Relaxed structures from a DFT study of one HF molecule in phosphosilicate glass with one P to eight Si (modelled as Si32P4O74)

They can include metastable forms, forms that only their symmetry keeps from distorting, and reference structures, such as a clean host or a free molecule. Many lattices were held, and may come from another functional. Learned potentials proposed many of the starting structures, and made any amorphous part.

A cell of the film with one added HF (1 F, 1 H, 74 O, 4 P and 32 Si atoms), relaxed in r2SCAN+rVV10:
112
Lattice="11.4814 -0.0971 -0.2241 -0.0976 11.6864 0.1578 -0.2229 0.1594 11.5289" pbc="T T T"
Si 5.209 1.006 -0.072
O 10.392 3.463 -0.146
O 9.037 8.339 -0.025
Si 3.516 8.196 0.215
O 7.797 3.55 0.288
Si 11.252 2.217 0.372
Si 9.188 4.369 0.444
O 10.242 0.939 0.52
O 8.326 10.856 0.846
O 2.152 0.166 1.042
P 5.899 7.116 1.08
O 6.516 8.437 1.136
O 3.083 9.453 1.095
O 1.527 4.876 1.221
O 4.332 7.148 1.194
O 0.357 8.27 1.35
O 5.507 1.001 1.523
O 10.6 10.431 1.593
P 9.506 11.538 1.639
O 9.483 4.764 1.967
O 0.407 2.714 2.062
Si 2.586 10.611 2.088
O 6.404 6.205 2.23
P 1.451 3.883 2.278
O 2.777 3.075 2.532
Si 0.016 9.354 2.485
O 9.217 0.372 2.781
O 5.249 3.987 2.827
Si 5.098 0.422 2.98
O 1.38 10.05 3.001
O 3.789 11.053 3.041
Si 6.211 5.131 3.442
O 10.71 8.56 3.445
Si 4.06 3.151 3.527
Si 9.222 4.831 3.553
O 1.058 4.459 3.681
O 7.656 4.566 3.839
O 4.569 1.675 3.877
O 6.204 11.353 3.876
O 9.612 6.286 4.114
O 10.131 3.703 4.265
Si 10.592 7.462 4.612
O 5.5 5.736 4.773
Si 0.215 3.716 4.875
O 3.625 3.95 4.881
O 0.771 2.202 4.982
O 3.062 6.643 5.107
O 8.024 9.857 5.142
Si 7.005 11.111 5.236
O 0.526 6.941 5.265
Si 4.065 5.436 5.478
O 7.755 0.815 5.553
O 10.32 0.866 5.931
O 9.993 8.225 5.888
O 1.886 9.003 5.884
Si 1.905 7.388 5.982
H 3.53 2.804 6.21
Si 0.422 1.263 6.272
O 0.463 4.428 6.305
Si 8.63 8.943 6.34
O 1.143 11.576 6.289
Si 8.903 1.345 6.537
O 6.015 10.7 6.477
O 3.607 10.85 6.608
O 8.766 2.937 6.746
O 7.596 7.767 6.764
Si 2.06 10.343 6.754
F 3.425 2.144 6.878
O 3.993 5.176 7.071
O 4.672 8.587 7.062
P 4.816 10.036 7.182
O 2.056 6.877 7.526
O 0.676 2.18 7.61
O 8.362 5.344 7.631
O 8.989 9.877 7.592
Si 0.511 3.793 7.818
O 8.806 0.69 8.027
Si 8.961 3.898 8.037
Si 7.694 6.765 8.025
Si 2.889 5.643 8.2
O 10.568 3.996 8.341
O 1.77 9.974 8.302
O 1.789 4.483 8.549
O 11.083 11.239 8.534
O 4.942 10.562 8.649
Si 9.479 11.02 8.603
O 6.242 6.55 8.684
O 8.658 7.502 9.092
O 8.11 3.289 9.286
O 3.793 5.993 9.512
Si 0.925 10.725 9.453
Si 5.377 5.844 9.835
O 1.96 0.196 9.906
O 5.749 4.284 9.934
O 9.18 10.639 10.118
Si 5.195 10.106 10.188
O 6.764 9.807 10.324
Si 6.919 3.271 10.391
O 10.898 7.219 10.399
Si 9.292 7.276 10.545
O 4.261 8.83 10.534
O 6.193 1.849 10.631
O 0.508 9.713 10.627
O 0.794 2.169 11.145
O 8.788 5.859 11.097
Si 8.147 9.931 11.131
O 4.76 11.317 11.143
Si 2.073 1.163 11.187
O 3.536 1.872 11.175
O 1.989 7.622 11.164
O 5.873 6.475 11.279
Si 0.513 8.252 11.321

A cell of the film with one added HF (1 F, 1 H, 74 O, 4 P and 32 Si atoms), relaxed in r2SCAN+rVV10:
112
Lattice="11.5251 -0.2075 0.1174 -0.204 11.3472 0.2688 0.1155 0.2684 11.8634" pbc="T T T"
Si 1.66 0.354 0.289
O 1.059 5.934 0.305
O 9.043 0.066 0.378
Si 7.174 7.121 0.433
P 7.648 0.699 0.709
O 9.696 3.194 0.827
O 7.837 5.881 1.22
O 2.08 1.557 1.292
Si 3.113 2.809 1.26
O 1.659 10.259 1.265
O 7.294 8.428 1.407
O 6.516 10.913 1.461
O 2.416 4.187 1.75
Si 1.882 5.702 1.665
O 3.098 6.781 1.72
O 7.919 1.582 1.978
O 4.777 8.943 1.951
Si 9.09 2.722 2.227
Si 6.3 9.45 2.174
O 4.305 2.524 2.332
O 0.047 8.481 2.562
Si 8.355 5.609 2.72
Si 3.724 7.93 2.671
Si 1.236 9.578 2.661
O 0.838 5.949 2.86
O 9.778 6.324 2.87
O 8.448 3.999 2.954
O 10.232 2.066 3.15
Si 11.228 6.826 3.337
O 2.53 8.832 3.282
O 0.809 10.788 3.641
O 6.6 9.702 3.736
O 7.281 6.106 3.834
Si 4.648 2.827 3.881
O 4.476 7.198 3.89
O 5.411 4.239 4.027
O 0.854 2.876 4.447
O 5.633 1.706 4.48
Si 10.862 2.062 4.637
O 3.27 2.752 4.768
Si 6.461 5.143 4.868
O 11.219 6.906 4.937
O 11 0.529 5.154
Si 0.442 10.954 5.192
P 1.987 3.352 5.435
Si 6.572 9.67 5.359
Si 4.68 7.295 5.484
O 9.979 3.008 5.599
O 7.558 4.31 5.695
O 2.031 4.784 5.658
O 8.056 9.225 5.81
O 0.025 9.53 5.803
Si 6.258 1.277 5.915
O 5.575 6.019 5.908
O 5.48 8.618 5.877
O 7.779 1.782 6.119
O 6.133 11.025 6.103
O 1.721 11.442 6.067
O 3.212 7.452 6.153
Si 8.542 3.189 6.323
Si 11.301 7.766 6.268
O 1.749 2.49 6.744
O 9.873 7.716 7.011
O 5.327 1.932 7.077
O 0.957 7.355 7.075
Si 1.772 0.908 7.191
Si 8.8 8.919 7.205
P 2.449 7.229 7.487
O 9.505 10.296 7.69
O 8.817 3.633 7.85
O 0.399 0.45 7.93
O 2.966 0.592 8.196
O 2.852 6.054 8.236
O 7.766 8.459 8.336
O 2.712 8.569 8.298
Si 5.219 2.494 8.602
O 7.682 5.849 8.729
Si 10.616 10.521 8.82
O 3.851 3.333 8.914
O 6.423 3.502 8.912
Si 7.837 4.26 8.982
F 7.741 1.009 9.102
O 11.22 9.002 9.091
Si 7.309 7.298 9.329
O 5.699 7.419 9.457
Si 3.697 0.363 9.627
O 5.058 1.218 9.605
O 0.609 7.078 9.821
Si 2.936 8.884 9.888
H 7.459 1.25 10.004
O 3.9 10.151 10.026
O 10.015 10.973 10.225
Si 3.493 4.14 10.269
O 1.956 4.635 10.25
P 0.144 8.507 10.311
O 10.239 2.151 10.521
O 8.465 4.095 10.455
O 4.565 5.301 10.537
O 1.497 9.271 10.566
O 10.955 4.712 10.71
Si 0.827 5.684 10.692
Si 4.854 6.849 10.712
O 2.657 0.716 10.806
O 7.936 7.536 10.818
O 3.465 7.656 10.756
Si 10.353 0.674 11.147
Si 9.856 3.616 11.082
O 7.204 1.718 11.444
O 10.739 8.329 11.54
O 3.716 3.207 11.595
O 0.207 0.757 11.824
O 5.71 7.079 12.067

A cell of the film with one added HF (1 F, 1 H, 74 O, 4 P and 32 Si atoms), relaxed in r2SCAN+rVV10:
112
Lattice="11.5251 -0.2075 0.1174 -0.204 11.3472 0.2688 0.1155 0.2684 11.8634" pbc="T T T"
O 8.94 0.098 0.291
Si 1.586 0.391 0.257
H 6.465 2.995 0.328
O 1.06 5.914 0.304
Si 7.213 7.147 0.393
P 7.608 0.766 0.77
O 9.683 3.136 0.793
F 6.252 3.801 0.826
O 1.969 1.621 1.238
O 7.973 5.983 1.192
Si 3.088 2.804 1.266
O 7.294 8.494 1.321
O 1.588 10.31 1.258
O 6.465 10.967 1.465
Si 1.89 5.71 1.665
O 3.079 6.815 1.713
O 2.46 4.211 1.761
O 4.778 8.951 1.926
O 8.012 1.516 2.092
Si 6.297 9.473 2.131
Si 9.133 2.727 2.237
O 4.202 2.407 2.382
O 0.053 8.485 2.565
Si 8.374 5.63 2.705
Si 3.716 7.959 2.657
Si 1.217 9.607 2.656
O 8.501 4.022 2.93
O 0.835 5.942 2.852
O 9.776 6.352 2.981
O 10.323 2.123 3.138
O 2.536 8.889 3.255
Si 11.25 6.835 3.361
O 6.621 9.688 3.695
O 0.786 10.799 3.656
O 7.235 6.087 3.774
Si 4.625 2.792 3.889
O 4.445 7.223 3.885
O 5.367 4.217 3.984
O 5.652 1.703 4.486
O 0.882 2.897 4.509
Si 10.89 2.09 4.647
Si 6.424 5.122 4.809
O 3.294 2.726 4.85
O 11.328 6.923 4.957
O 11 0.554 5.169
Si 0.434 10.97 5.209
Si 6.609 9.65 5.316
P 2.018 3.347 5.505
Si 4.684 7.298 5.473
O 9.964 3.022 5.582
O 7.523 4.285 5.638
O 2.078 4.777 5.731
O 1.923 0.105 5.81
O 8.098 9.199 5.754
O 0.021 9.551 5.837
Si 6.271 1.255 5.912
O 5.554 5.997 5.867
O 5.525 8.601 5.853
O 6.189 11.007 6.073
O 7.78 1.779 6.178
O 3.238 7.487 6.181
Si 8.528 3.207 6.302
Si 11.34 7.776 6.289
O 1.757 2.48 6.809
O 9.895 7.689 7.004
O 5.328 1.86 7.094
O 0.986 7.383 7.116
Si 1.776 0.888 7.221
Si 8.809 8.884 7.164
P 2.48 7.243 7.515
O 9.502 10.262 7.672
O 8.811 3.676 7.822
O 0.398 0.423 7.953
O 2.973 0.541 8.214
O 2.881 6.058 8.248
O 7.737 8.429 8.262
O 2.74 8.57 8.346
Si 5.229 2.434 8.618
O 7.561 5.833 8.691
Si 10.602 10.493 8.812
O 3.885 3.298 8.933
O 6.489 3.368 8.925
Si 7.821 4.267 8.969
O 11.213 8.989 9.117
Si 7.265 7.303 9.29
O 5.663 7.465 9.464
O 5.08 1.153 9.614
Si 3.691 0.334 9.656
O 0.595 7.054 9.83
Si 2.935 8.853 9.945
O 3.886 10.127 10.11
O 1.993 4.628 10.25
O 9.91 10.978 10.168
Si 3.527 4.124 10.282
P 0.131 8.478 10.332
O 10.146 2.152 10.436
O 8.481 4.173 10.431
O 4.606 5.287 10.502
O 1.485 9.232 10.605
O 10.992 4.659 10.707
Si 0.846 5.658 10.691
Si 4.868 6.834 10.729
O 2.628 0.734 10.799
O 7.937 7.546 10.756
O 3.461 7.615 10.801
Si 10.27 0.686 11.087
Si 9.841 3.614 11.057
O 7.125 1.928 11.635
O 3.732 3.194 11.61
O 10.714 8.302 11.552
O 0.137 0.763 11.742
O 5.751 7.063 12.064

A cell of the film with one added HF (1 F, 1 H, 74 O, 4 P and 32 Si atoms), relaxed in r2SCAN+rVV10:
112
Lattice="11.5251 -0.2075 0.1174 -0.204 11.3472 0.2688 0.1155 0.2684 11.8634" pbc="T T T"
Si 1.603 0.379 0.259
O 1.091 5.963 0.256
O 8.983 0.109 0.358
Si 7.195 7.137 0.38
P 7.603 0.782 0.729
O 9.666 3.134 0.819
O 7.877 5.919 1.185
O 1.991 1.598 1.258
Si 3.063 2.817 1.275
O 7.303 8.473 1.314
O 1.604 10.293 1.251
O 6.469 10.961 1.424
Si 1.888 5.736 1.623
O 2.399 4.215 1.738
O 3.114 6.802 1.692
O 4.797 8.952 1.927
O 7.946 1.536 2.083
Si 6.318 9.483 2.109
Si 9.091 2.712 2.244
O 4.193 2.508 2.406
Si 3.735 7.952 2.641
O 0.039 8.517 2.605
Si 8.376 5.63 2.687
Si 1.232 9.61 2.659
O 0.859 5.987 2.831
O 8.464 4.021 2.935
O 9.795 6.343 2.866
O 10.274 2.105 3.157
O 2.543 8.864 3.242
Si 11.239 6.841 3.342
O 0.835 10.824 3.649
O 6.661 9.705 3.671
O 7.292 6.137 3.792
Si 4.62 2.871 3.915
O 4.462 7.207 3.869
O 5.477 4.23 3.991
O 5.535 1.7 4.522
O 0.89 2.816 4.498
Si 10.867 2.056 4.651
Si 6.498 5.167 4.835
O 3.289 2.989 4.877
O 11.247 6.858 4.947
O 10.983 0.521 5.164
Si 0.419 10.942 5.191
Si 6.64 9.672 5.29
P 1.936 3.326 5.549
Si 4.713 7.322 5.453
O 9.997 3.011 5.61
O 7.61 4.371 5.678
O 8.114 9.201 5.75
O -0.044 9.512 5.742
O 5.536 8.635 5.816
Si 6.256 1.27 5.905
O 1.761 4.731 5.914
O 5.584 6.027 5.868
O 6.222 11.029 6.047
O 7.759 1.834 6.087
O 1.696 11.373 6.103
O 3.264 7.503 6.158
Si 8.555 3.224 6.314
Si 11.307 7.75 6.259
O 1.79 2.397 6.807
O 9.889 7.68 7.02
O 5.348 1.852 7.121
O 1.012 7.448 7.059
Si 1.778 0.813 7.243
H 0.807 4.874 7.198
Si 8.81 8.883 7.168
P 2.492 7.285 7.49
O 9.495 10.263 7.682
O 8.8 3.606 7.856
F 0.136 4.875 7.893
O 0.394 0.4 7.982
O 2.985 0.481 8.226
O 2.874 6.085 8.21
O 7.732 8.425 8.258
O 2.758 8.6 8.329
Si 5.243 2.424 8.646
O 7.587 5.818 8.674
Si 10.578 10.491 8.84
O 3.881 3.269 8.95
O 6.476 3.389 8.947
Si 7.831 4.252 8.987
O 11.185 8.986 9.13
Si 7.274 7.282 9.275
O 5.669 7.439 9.436
O 5.096 1.132 9.623
Si 3.712 0.313 9.672
O 0.587 7.057 9.798
Si 2.932 8.851 9.939
O 3.899 10.106 10.144
O 2.006 4.63 10.246
O 9.887 10.984 10.191
Si 3.529 4.111 10.29
P 0.126 8.465 10.33
O 8.488 4.192 10.449
O 10.159 2.156 10.462
O 4.622 5.267 10.502
O 1.481 9.229 10.589
Si 0.845 5.659 10.655
Si 4.862 6.823 10.697
O 7.933 7.524 10.75
O 2.654 0.737 10.81
O 10.993 4.667 10.791
O 3.449 7.587 10.761
Si 10.273 0.691 11.114
Si 9.839 3.614 11.082
O 7.173 1.912 11.558
O 3.742 3.205 11.635
O 10.725 8.284 11.564
O 0.162 0.754 11.733
O 5.731 7.067 12.04

A cell of the film with one added HF (1 F, 1 H, 74 O, 4 P and 32 Si atoms), relaxed in r2SCAN+rVV10:
112
Lattice="11.5251 -0.2075 0.1174 -0.204 11.3472 0.2688 0.1155 0.2684 11.8634" pbc="T T T"
O 8.942 0.223 0.227
Si 1.607 0.379 0.231
F 4.54 0.402 0.3
O 1.094 5.969 0.287
Si 7.189 7.03 0.453
P 7.597 0.72 0.827
O 9.659 3.171 0.809
O 2.02 1.586 1.229
Si 3.097 2.795 1.208
O 7.855 5.793 1.244
O 1.633 10.288 1.21
O 7.319 8.326 1.437
O 6.682 10.821 1.622
O 2.405 4.174 1.72
Si 1.889 5.692 1.659
O 3.115 6.752 1.754
O 4.816 8.881 1.928
O 8.019 1.537 2.098
Si 6.336 9.35 2.217
O 4.288 2.52 2.285
Si 9.155 2.72 2.255
O 0.072 8.483 2.531
Si 1.248 9.599 2.61
Si 3.737 7.925 2.675
Si 8.381 5.592 2.754
O 0.821 5.933 2.836
O 9.773 6.367 2.898
O 8.532 3.99 3.008
O 10.356 2.104 3.124
O 2.549 8.866 3.232
Si 11.245 6.841 3.327
O 0.815 10.791 3.611
Si 4.649 2.816 3.826
O 6.568 9.54 3.796
O 7.29 6.078 3.858
O 4.47 7.233 3.93
O 5.406 4.232 3.973
O 5.654 1.708 4.428
O 0.868 2.949 4.498
Si 10.904 2.082 4.64
O 3.286 2.727 4.734
Si 6.439 5.109 4.859
O 11.281 6.929 4.928
O 11.043 0.547 5.143
Si 0.476 10.965 5.166
P 2.049 3.364 5.449
Si 6.546 9.616 5.409
Si 4.671 7.271 5.524
O 9.944 2.972 5.583
O 7.51 4.247 5.695
O 2.156 4.791 5.685
O 1.966 0.108 5.758
O 0.053 9.552 5.802
Si 6.222 1.259 5.878
O 5.54 5.964 5.907
O 8.043 9.23 5.862
O 5.498 8.555 5.997
O 6.071 11.004 6.073
O 7.749 1.726 6.164
O 3.204 7.459 6.184
Si 8.514 3.144 6.317
Si 11.332 7.787 6.261
O 1.815 2.492 6.748
O 5.281 1.933 7.024
O 9.9 7.724 6.997
O 0.961 7.38 7.104
Si 1.823 0.901 7.164
Si 8.826 8.917 7.227
P 2.45 7.253 7.523
O 9.525 10.31 7.674
O 8.802 3.587 7.846
O 0.433 0.466 7.892
O 3.015 0.548 8.152
O 2.848 6.078 8.274
O 2.721 8.589 8.335
O 7.84 8.445 8.396
Si 5.162 2.502 8.55
O 7.663 5.821 8.707
Si 10.643 10.559 8.794
O 3.811 3.356 8.86
O 6.421 3.441 8.866
Si 7.813 4.233 8.966
O 11.238 9.05 9.102
Si 7.335 7.268 9.348
O 5.729 7.432 9.475
Si 3.665 0.385 9.643
O 5.038 1.235 9.561
O 0.586 7.108 9.817
Si 2.942 8.904 9.93
O 3.881 10.183 10.088
Si 3.441 4.162 10.219
O 1.893 4.637 10.217
O 9.976 11.071 10.151
P 0.136 8.535 10.32
O 8.423 4.062 10.448
O 10.294 2.235 10.456
O 4.529 5.312 10.47
O 1.496 9.265 10.604
O 2.469 0.768 10.663
Si 0.804 5.718 10.691
Si 4.864 6.841 10.71
O 10.896 4.806 10.754
O 7.964 7.443 10.843
O 3.495 7.678 10.786
Si 10.33 0.755 11.091
Si 9.84 3.657 11.075
O 3.679 3.231 11.538
O 10.709 8.368 11.53
O 0.127 0.758 11.838
O 6.86 1.748 11.765
H 5.468 1.174 11.916
O 5.729 6.988 12.07

A cell of the film with one added HF (1 F, 1 H, 74 O, 4 P and 32 Si atoms), relaxed in r2SCAN+rVV10:
112
Lattice="11.5251 -0.2075 0.1174 -0.204 11.3472 0.2688 0.1155 0.2684 11.8634" pbc="T T T"
O 8.997 0.056 0.342
Si 1.63 0.376 0.277
O 1.095 5.896 0.329
Si 7.173 7.134 0.428
P 7.63 0.745 0.74
O 9.7 3.145 0.837
O 7.861 5.908 1.215
O 2.074 1.562 1.29
Si 3.139 2.789 1.301
O 1.582 10.279 1.258
O 7.277 8.455 1.378
O 6.482 10.942 1.448
Si 1.918 5.682 1.695
O 3.149 6.742 1.738
O 2.441 4.164 1.802
O 4.764 8.955 1.95
O 8.01 1.486 2.087
Si 6.287 9.478 2.156
Si 9.112 2.696 2.256
O 4.319 2.48 2.379
O -0.011 8.48 2.553
Si 1.19 9.566 2.645
Si 8.355 5.59 2.714
Si 3.724 7.935 2.673
O 8.425 3.978 2.936
O 0.869 5.964 2.878
O 9.793 6.266 2.895
O 10.304 2.126 3.181
O 2.469 8.782 3.23
Si 11.23 6.816 3.339
O 6.626 9.697 3.716
O 0.778 10.759 3.664
O 7.277 6.095 3.823
Si 4.697 2.807 3.914
O 4.475 7.249 3.917
O 5.369 4.267 4.05
O 5.784 1.785 4.514
O 0.909 2.875 4.509
F 3.845 10.874 4.608
Si 10.902 2.099 4.675
O 3.329 2.648 4.824
Si 6.452 5.154 4.871
O 11.235 6.915 4.939
O 11.017 0.557 5.195
Si 0.403 10.938 5.206
H 3.127 11.061 5.203
Si 6.613 9.675 5.335
P 2.069 3.301 5.486
Si 4.703 7.338 5.505
O 10.008 3.048 5.624
O 7.552 4.306 5.691
O 2.164 4.728 5.717
O 8.095 9.175 5.772
O -0.002 9.529 5.849
Si 6.342 1.285 5.946
O 5.594 6.052 5.916
O 5.517 8.651 5.903
O 6.285 11.044 6.108
O 1.734 11.399 6.067
O 3.24 7.495 6.191
O 7.838 1.812 6.27
Si 11.305 7.748 6.285
Si 8.574 3.245 6.358
O 1.797 2.432 6.79
O 9.879 7.671 7.033
O 5.351 1.861 7.106
O 0.973 7.346 7.08
Si 1.797 0.851 7.226
Si 8.796 8.874 7.188
P 2.464 7.231 7.509
O 9.498 10.249 7.699
O 0.415 0.376 7.925
O 8.866 3.733 7.869
O 2.993 0.5 8.213
O 2.868 6.048 8.242
O 7.736 8.431 8.3
O 2.692 8.56 8.349
Si 5.269 2.414 8.64
O 7.535 5.835 8.734
Si 10.613 10.467 8.827
O 6.533 3.346 8.933
O 3.921 3.272 8.965
Si 7.842 4.277 9.013
O 11.207 8.953 9.123
Si 7.251 7.309 9.324
O 5.648 7.488 9.482
O 5.107 1.116 9.612
Si 3.717 0.306 9.662
O 0.608 7.027 9.848
Si 2.908 8.834 9.948
O 3.881 10.092 10.115
O 9.98 10.973 10.2
Si 3.558 4.111 10.303
O 2.025 4.616 10.268
P 0.123 8.447 10.343
O 10.14 2.143 10.474
O 8.501 4.205 10.475
O 4.638 5.279 10.507
O 1.466 9.222 10.619
O 11.023 4.627 10.746
Si 0.87 5.635 10.719
Si 4.849 6.837 10.731
O 2.662 0.723 10.809
O 7.912 7.541 10.799
O 3.425 7.583 10.793
Si 10.301 0.681 11.128
Si 9.847 3.604 11.098
O 7.203 1.89 11.579
O 3.773 3.208 11.647
O 10.7 8.259 11.557
O 0.186 0.811 11.767
O 5.711 7.065 12.079

A cell of the film with one added HF (1 F, 1 H, 74 O, 4 P and 32 Si atoms), relaxed in r2SCAN+rVV10:
112
Lattice="11.5251 -0.2075 0.1174 -0.204 11.3472 0.2688 0.1155 0.2684 11.8634" pbc="T T T"
Si 1.539 0.471 0.24
O 1.079 5.901 0.233
O 8.898 0.083 0.282
Si 7.178 7.149 0.286
P 7.564 0.807 0.714
O 9.667 3.13 0.761
O 7.883 5.968 1.126
O 1.989 1.657 1.25
O 7.279 8.524 1.159
O 1.549 10.373 1.208
Si 3.1 2.841 1.262
O 6.411 11.003 1.421
Si 1.876 5.734 1.617
O 2.453 4.242 1.744
O 3.067 6.835 1.703
O 4.777 8.953 1.875
Si 6.301 9.483 2.013
O 7.981 1.525 2.065
Si 9.099 2.73 2.2
O 4.236 2.509 2.379
O 0.034 8.518 2.485
Si 8.345 5.655 2.634
Si 3.698 8.001 2.624
Si 1.186 9.652 2.598
O 0.799 5.974 2.782
O 8.443 4.044 2.856
O 9.749 6.383 2.871
O 10.29 2.163 3.124
O 2.515 8.944 3.19
Si 11.217 6.871 3.281
O 6.713 9.6 3.57
O 0.737 10.82 3.62
O 7.235 6.139 3.723
Si 4.618 2.874 3.905
O 4.415 7.308 3.889
O 5.345 4.311 4.008
O 5.661 1.804 4.489
O 0.879 2.888 4.49
Si 10.871 2.119 4.626
Si 6.442 5.204 4.8
O 3.286 2.776 4.855
O 11.283 6.961 4.879
O 10.962 0.579 5.145
Si 6.725 9.676 5.174
Si 0.391 10.989 5.175
P 1.987 3.351 5.512
Si 4.705 7.402 5.461
O 9.979 3.086 5.559
O 7.548 4.368 5.617
O 8.172 9.165 5.669
O 1.892 0.101 5.773
O 2.012 4.779 5.759
O 5.554 8.736 5.804
O -0.036 9.57 5.798
O 6.366 11.081 5.84
Si 6.317 1.287 5.872
O 5.607 6.125 5.851
O 7.795 1.863 6.169
O 3.308 7.633 6.243
Si 11.33 7.785 6.231
Si 8.547 3.283 6.286
O 1.738 2.456 6.8
O 1.01 7.407 7.021
O 9.908 7.659 6.985
O 5.352 1.755 7.094
Si 8.807 8.843 7.121
Si 1.749 0.858 7.201
H 5.213 9.565 7.302
P 2.475 7.305 7.52
O 9.447 10.215 7.706
O 8.834 3.737 7.806
O 0.362 0.375 7.91
O 7.667 8.341 8.12
F 5.158 10.103 8.077
O 2.933 0.494 8.203
O 2.89 6.1 8.211
O 2.631 8.607 8.41
Si 5.255 2.337 8.619
O 7.408 5.774 8.637
Si 10.584 10.448 8.815
O 3.932 3.25 8.913
O 6.542 3.242 8.907
Si 7.796 4.243 8.954
O 11.188 8.935 9.096
Si 7.178 7.268 9.194
O 5.586 7.489 9.39
O 5.035 1.084 9.632
Si 3.614 0.324 9.669
O 0.55 6.972 9.752
Si 2.817 8.836 10.024
Si 3.564 4.092 10.248
O 2.03 4.596 10.193
O 9.964 10.929 10.205
P 0.031 8.362 10.3
O 3.698 10.129 10.305
O 10.038 2.122 10.384
O 8.487 4.245 10.405
O 4.637 5.269 10.436
Si 0.859 5.597 10.635
O 7.884 7.511 10.642
O 2.52 0.849 10.745
O 11.034 4.554 10.68
Si 4.822 6.83 10.657
O 1.352 9.114 10.699
O 3.397 7.559 10.783
Si 9.811 3.591 11.023
Si 10.225 0.688 11.089
O 10.553 8.106 11.463
O 7.127 1.98 11.585
O 3.773 3.224 11.618
O 11.605 0.67 11.905
O 5.714 7.059 11.989

A cell of the film with one added HF (1 F, 1 H, 74 O, 4 P and 32 Si atoms), relaxed in r2SCAN+rVV10:
112
Lattice="11.5615 0.1275 0.0346 0.1273 11.7925 -0.2104 0.0342 -0.2102 11.7808" pbc="T T T"
O 4.939 10.485 0.186
O 9.951 3.69 0.368
O 9.34 8.463 0.42
O 1.675 10.776 0.874
O 3.683 3.736 1.306
O 11.036 6.68 1.322
O 1.548 5.265 1.516
O 5.722 8.237 1.594
Si 5.015 9.704 1.573
Si 9.764 7.674 1.746
Si 9.816 3.522 1.96
O 3.911 6.366 2.03
Si 3.068 4.996 2.133
O 3.533 9.428 2.156
P 0.267 5.673 2.305
O 8.631 6.692 2.288
Si 2.175 10.285 2.32
O 8.365 4.077 2.386
O 10.025 2.025 2.482
O 11.012 4.481 2.548
O 5.844 10.779 2.485
Si 5.279 7.02 2.599
O 6.305 5.77 2.665
O 10.538 11.234 2.801
O 10.187 8.617 2.946
Si 7.853 5.489 3.011
O 1.009 9.426 3.003
O 2.58 11.54 3.245
Si 11.037 9.847 3.493
Si 10.375 0.928 3.63
O 0.538 6.346 3.577
O 2.881 4.696 3.69
O 8.005 10.104 3.661
P 6.724 10.788 3.766
O 2.689 2.224 4.146
O 5.184 7.683 4.082
O 0.293 1.1 4.154
O 6.682 0.531 4.299
Si 1.875 0.869 4.438
O 8.119 5.395 4.597
O 9.257 1.016 4.805
Si 2.388 3.659 4.814
O 5.777 10.191 4.863
H 11.603 6.428 4.999
O 10.988 10.01 5.103
O 7.477 2.918 5.226
O 0.835 3.745 5.238
Si 7.746 1.333 5.257
Si 5.554 8.632 5.338
Si 8.33 4.233 5.717
O 9.879 3.813 5.802
O 1.77 9.036 5.801
F 11.276 6.433 5.921
O 2.113 0.521 5.999
O 3.254 3.926 6.147
O 2.913 6.565 6.141
O 6.875 8.105 6.089
Si 11.325 3.469 6.43
O 4.327 8.734 6.364
Si 0.368 9.651 6.365
Si 2.846 8.126 6.58
O 7.353 0.746 6.752
O 11.54 1.915 6.848
Si 3.551 5.298 6.935
O 5.156 5.419 7.024
O 7.714 4.807 7.09
O 0.537 11.03 7.208
Si 1.082 0.698 7.251
O 9.069 7.523 7.435
O 11.331 8.758 7.458
Si 7.544 7.998 7.556
O 0.069 4.125 7.758
O 8.88 2.331 7.944
Si 6.473 5.372 7.947
P 7.854 1.313 8.128
O 2.45 8.214 8.13
Si 10.372 7.846 8.326
O 7.497 9.414 8.305
O 2.918 5.254 8.404
O 6.762 6.885 8.44
O 1.903 1.151 8.58
O 8.216 0.042 8.937
O 6.581 1.871 8.884
O 11.052 6.515 8.884
Si 11.306 4.969 9.17
O 6.241 4.461 9.26
Si 7.555 10.57 9.406
Si 2.654 8.416 9.699
O 9.99 8.666 9.659
O 6.039 10.972 9.714
O 9.982 4.319 9.889
Si 2.484 5.427 9.939
O 4.142 9.033 9.89
Si 6.544 3.077 10.009
Si 2.26 0.862 10.135
O 1.02 4.753 10.133
O 3.598 11.595 10.052
O 10.11 1.763 10.331
O 1.531 9.395 10.304
O 2.505 6.973 10.404
Si 4.678 10.471 10.398
P 9.561 3.05 10.706
O 0.962 0.204 10.83
O 7.983 3.149 10.774
O 3.58 4.681 10.837
O 8.315 10.209 10.783
O 2.767 2.185 10.928
O 5.371 2.772 11.078
Si 9.674 9.362 11.059
Si 0.892 10.533 11.265
Si 3.859 3.238 11.486
O 10.897 10.303 11.533
